Relaxed structures: Pm-3n V3Sn(111) on P6/mmm MgB2(10-10)

1 cell of V3Sn(111) on 4 of MgB2(10-10), with [1-10] along [0001]; the film is strained by +1.7% and +0.2% in the plane and −1.0% along its normal. The learned potential PET-MAD placed the film on the substrate, for up to three pairs of terminations. DFT then relaxed up to 6 Å on each side of the interface, with the rest of the substrate held and the rest of the film rigid, and the same atoms of each slab alone.

The interface (40 B, 20 Mg, 9 Sn and 27 V atoms), relaxed in r2SCAN+rVV10:
96
Lattice="0 6.9829 0 -6.135 -3.4914 0 0 0 38.4" pbc="T T F"
Mg -4.609 0.003 6.65
Mg -1.541 0.003 6.65
Mg -4.609 3.494 6.65
Mg -1.541 3.494 6.65
B -3.069 -1.747 7.58
B -3.069 1.744 7.58
B -0.002 1.744 7.58
B -0.002 5.236 7.58
B -4.604 -1.745 8.344
B -4.604 1.746 8.344
B -1.536 1.746 8.344
B -1.536 5.238 8.344
Mg -3.069 0 9.289
Mg -0.002 0 9.289
Mg -3.069 3.492 9.289
Mg -0.002 3.492 9.289
B -4.602 -1.744 10.143
B -4.602 1.747 10.143
B -1.535 1.747 10.143
B -1.535 5.239 10.143
B -3.069 -1.744 11
B -3.069 1.747 11
B -0.001 1.747 11
B -0.001 5.238 11
Mg -4.601 0 11.885
Mg -1.534 0 11.885
Mg -4.601 3.491 11.885
Mg -1.534 3.491 11.885
B -3.067 -1.746 12.771
B -3.067 1.746 12.771
B 0 1.746 12.771
B 0 5.237 12.771
B -4.601 -1.746 13.656
B -4.601 1.746 13.656
B -1.534 1.746 13.656
B -1.534 5.237 13.656
Mg -3.067 0.001 14.528
Mg -6.133 3.489 14.534
Mg -3.069 3.489 14.54
Mg 0 3.492 14.529
B -4.599 -1.752 15.445
B -4.601 1.742 15.439
B -1.529 1.747 15.436
B -1.537 5.237 15.436
B -6.134 1.747 16.295
B -3.058 1.74 16.3
B -0.01 1.744 16.3
B -3.064 5.236 16.306
Mg -4.595 -0.041 17.165
Mg -1.542 -0.013 17.184
Mg -4.609 3.486 17.235
Mg -1.528 3.494 17.196
B -3.07 -1.729 18.115
B -6.134 1.741 18.073
B -3.066 1.711 18.098
B -0.001 1.739 18.095
B -4.591 1.616 18.841
B -4.617 -1.75 19.039
B -1.562 1.734 18.966
B -1.503 5.268 19.035
V -3.09 -0.125 19.721
V -6.036 -0.009 19.652
V -0.237 0.153 19.695
V -2.963 3.676 19.72
Sn -4.72 2.027 21.055
V -4.644 -1.979 21.282
V -1.492 4.877 21.261
Sn -1.24 2.102 21.666
V -0.441 6.671 22.643
V -5.274 0.215 22.749
V -3.377 3.378 22.81
Sn -2.969 -1.036 23.3
V -5.558 -2.015 23.952
V -0.992 4.07 23.984
V -2.458 1.497 24.119
Sn -5.019 2.314 24.719
V -1.393 -0.273 25.448
V -4.495 -0.272 25.456
V -2.944 4.069 25.45
Sn -0.899 2.348 26.156
V -4.991 -2.799 26.779
V -3.374 1.45 26.776
V -0.456 4.932 26.785
Sn -2.938 -1.146 27.573
V -5.49 -0.321 28.287
V -0.919 0.612 28.286
V -2.401 3.226 28.301
Sn -4.982 2.345 28.711
V -4.446 -2.125 29.704
V -3.053 0.641 29.694
V -1.311 5.056 29.7
Sn -0.887 2.342 30.486
V -4.957 0.672 30.825
V -3.518 3.177 30.814
V -0.326 6.631 30.828
Sn -2.939 -1.134 31.852

The slab of P6/mmm MgB2(10-10) alone (40 B and 20 Mg atoms), relaxed in r2SCAN+rVV10:
60
Lattice="0 6.9829 0 -6.135 -3.4914 0 0 0 25.6" pbc="T T F"
Mg -4.609 0.003 6.819
Mg -1.541 0.003 6.819
Mg -4.609 3.494 6.819
Mg -1.541 3.494 6.819
B -3.069 -1.747 7.75
B -3.069 1.744 7.75
B -0.002 1.744 7.75
B -0.002 5.236 7.75
B -4.604 -1.745 8.514
B -4.604 1.746 8.514
B -1.536 1.746 8.514
B -1.536 5.238 8.514
Mg -3.069 0 9.459
Mg -0.002 0 9.459
Mg -3.069 3.492 9.459
Mg -0.002 3.492 9.459
B -4.602 -1.744 10.313
B -4.602 1.747 10.313
B -1.535 1.747 10.313
B -1.535 5.239 10.313
B -3.069 -1.744 11.17
B -3.069 1.747 11.17
B -0.001 1.747 11.17
B -0.001 5.238 11.17
Mg -4.601 0 12.055
Mg -1.534 0 12.055
Mg -4.601 3.491 12.055
Mg -1.534 3.491 12.055
B -3.067 -1.746 12.94
B -3.067 1.746 12.94
B 0 1.746 12.94
B 0 5.237 12.94
B -4.601 -1.746 13.825
B -4.601 1.746 13.825
B -1.534 1.746 13.825
B -1.534 5.237 13.825
Mg -3.067 0 14.689
Mg 0 0 14.689
Mg -3.067 3.491 14.689
Mg 0 3.491 14.689
B -4.601 -1.746 15.609
B -4.601 1.746 15.61
B -1.534 1.746 15.61
B -1.534 5.237 15.61
B -3.067 -1.746 16.455
B -3.067 1.745 16.455
B 0 1.745 16.455
B 0 5.237 16.455
Mg -4.602 0 17.317
Mg -1.534 0 17.317
Mg -4.602 3.491 17.317
Mg -1.535 3.491 17.317
B -3.069 -1.746 18.364
B -3.069 1.745 18.364
B -0.001 1.745 18.364
B -0.001 5.237 18.364
B -4.603 -1.746 18.814
B -4.603 1.745 18.814
B -1.535 1.745 18.814
B -1.535 5.237 18.814

The strained slab of Pm-3n V3Sn(111) alone (9 Sn and 27 V atoms), relaxed in r2SCAN+rVV10:
36
Lattice="0 6.9829 0 -6.135 -3.4914 0 0 0 25.6" pbc="T T F"
V -3.004 -1.461 6.724
V -5.112 -0.259 7.178
V -0.682 0.263 7.166
Sn -4.604 2.367 7.415
V -2.841 0.426 8.283
V -1.373 5.023 8.263
V -4.512 -2.023 8.447
Sn -0.969 2.352 8.887
V -0.395 6.66 9.57
V -4.961 0.513 9.651
V -3.416 3.223 9.806
Sn -2.906 -1.16 10.463
V -5.483 -2.023 11.073
V -2.451 1.473 11.087
V -0.9 4.047 11.08
Sn -5.013 2.31 11.791
V -4.494 -0.305 12.514
V -1.391 -0.305 12.506
V -2.942 4.037 12.509
Sn -0.898 2.316 13.214
V -4.99 -2.832 13.838
V -3.373 1.418 13.834
V -0.455 4.9 13.844
Sn -2.937 -1.178 14.631
V -5.489 -0.353 15.346
V -0.918 0.58 15.345
V -2.4 3.194 15.359
Sn -4.981 2.312 15.77
V -4.445 -2.157 16.762
V -3.052 0.609 16.752
V -1.31 5.024 16.759
Sn -0.885 2.31 17.545
V -4.956 0.639 17.884
V -3.517 3.145 17.873
V -0.325 6.599 17.886
Sn -2.937 -1.166 18.911
